Relaxed crystal structures

Pd2PbSn3 (R3m), relaxed in r2SCAN:
{"group": "R3m", "cell": {"a": 4.586, "c": 23.203}, "sites": [["Pd", "3a", 0, 0, -0.002], ["Pd", "3a", 0, 0, 0.508], ["Pb", "3a", 0, 0, 0.1256], ["Sn", "3a", 0, 0, 0.376], ["Sn", "3a", 0, 0, 0.6266], ["Sn", "3a", 0, 0, 0.8792]]}

Pd2Sn3Bi (R3m), relaxed in r2SCAN:
{"group": "R3m", "cell": {"a": 4.563, "c": 23.666}, "sites": [["Pd", "3a", 0, 0, -0.002], ["Pd", "3a", 0, 0, 0.5096], ["Bi", "3a", 0, 0, 0.1256], ["Sn", "3a", 0, 0, 0.3746], ["Sn", "3a", 0, 0, 0.6259], ["Sn", "3a", 0, 0, 0.8811]]}

PdHgSn (F-43m), relaxed in r2SCAN:
{"group": "F-43m", "cell": {"a": 6.431}, "sites": [["Pd", "4a", 0, 0, 0], ["Sn", "4c", 0.25, 0.25, 0.25], ["Hg", "4d", 0.75, 0.75, 0.75]]}

Pd2Sn3Sb (R3m), relaxed in r2SCAN:
{"group": "R3m", "cell": {"a": 4.601, "c": 22.618}, "sites": [["Pd", "3a", 0, 0, -0.001], ["Pd", "3a", 0, 0, 0.5006], ["Sb", "3a", 0, 0, 0.1245], ["Sn", "3a", 0, 0, 0.3729], ["Sn", "3a", 0, 0, 0.6246], ["Sn", "3a", 0, 0, 0.8764]]}

Pd2Sn3Sb (P-4m2), relaxed in r2SCAN:
{"group": "P-4m2", "cell": {"a": 4.61, "c": 6.53}, "sites": [["Pd", "2g", 0, 0.5, 0.2527], ["Sb", "1a", 0, 0, 0], ["Sn", "1b", 0.5, 0.5, 0], ["Sn", "1c", 0.5, 0.5, 0.5], ["Sn", "1d", 0, 0, 0.5]]}

Pd2HgSn3 (R3m), relaxed in r2SCAN:
{"group": "R3m", "cell": {"a": 4.524, "c": 22.662}, "sites": [["Pd", "3a", 0, 0, -0.002], ["Pd", "3a", 0, 0, 0.5063], ["Hg", "3a", 0, 0, 0.124], ["Sn", "3a", 0, 0, 0.3811], ["Sn", "3a", 0, 0, 0.6269], ["Sn", "3a", 0, 0, 0.8745]]}

PdSn2Bi (P-3m1), relaxed in r2SCAN:
{"group": "P-3m1", "cell": {"a": 4.463, "c": 12.002}, "sites": [["Bi", "2d", "1/3", "2/3", 0.0941], ["Pd", "2d", "1/3", "2/3", 0.3445], ["Sn", "2c", 0, 0, 0.2423], ["Sn", "2d", "1/3", "2/3", 0.5762]]}

Pd2PbSn3 (R3m), relaxed in PBEsol:
{"group": "R3m", "cell": {"a": 4.566, "c": 22.935}, "sites": [["Pd", "3a", 0, 0, -0.002], ["Pd", "3a", 0, 0, 0.5071], ["Pb", "3a", 0, 0, 0.1255], ["Sn", "3a", 0, 0, 0.3761], ["Sn", "3a", 0, 0, 0.6266], ["Sn", "3a", 0, 0, 0.8783]]}

Pd2PbSn3 (P-4m2), relaxed in r2SCAN:
{"group": "P-4m2", "cell": {"a": 4.632, "c": 6.547}, "sites": [["Pd", "2g", 0, 0.5, 0.2628], ["Pb", "1a", 0, 0, 0], ["Sn", "1b", 0.5, 0.5, 0], ["Sn", "1c", 0.5, 0.5, 0.5], ["Sn", "1d", 0, 0, 0.5]]}

Pd2PbSn3 (Fmm2), relaxed in r2SCAN:
{"group": "Fmm2", "cell": {"a": 5.848, "b": 9.598, "c": 9.305}, "sites": [["Pb", "4a", 0, 0, 0.165], ["Sn", "4a", 0, 0, 0.8346], ["Sn", "8c", 0, 0.3389, 0.0109], ["Pd", "8b", 0.25, 0.25, 0.7639]]}

Pd2PbSn3 (Fmm2), relaxed in PBEsol:
{"group": "Fmm2", "cell": {"a": 5.759, "b": 9.522, "c": 9.276}, "sites": [["Pb", "4a", 0, 0, 0.165], ["Sn", "4a", 0, 0, 0.8375], ["Sn", "8c", 0, 0.3392, 0.0103], ["Pd", "8b", 0.25, 0.25, 0.7632]]}
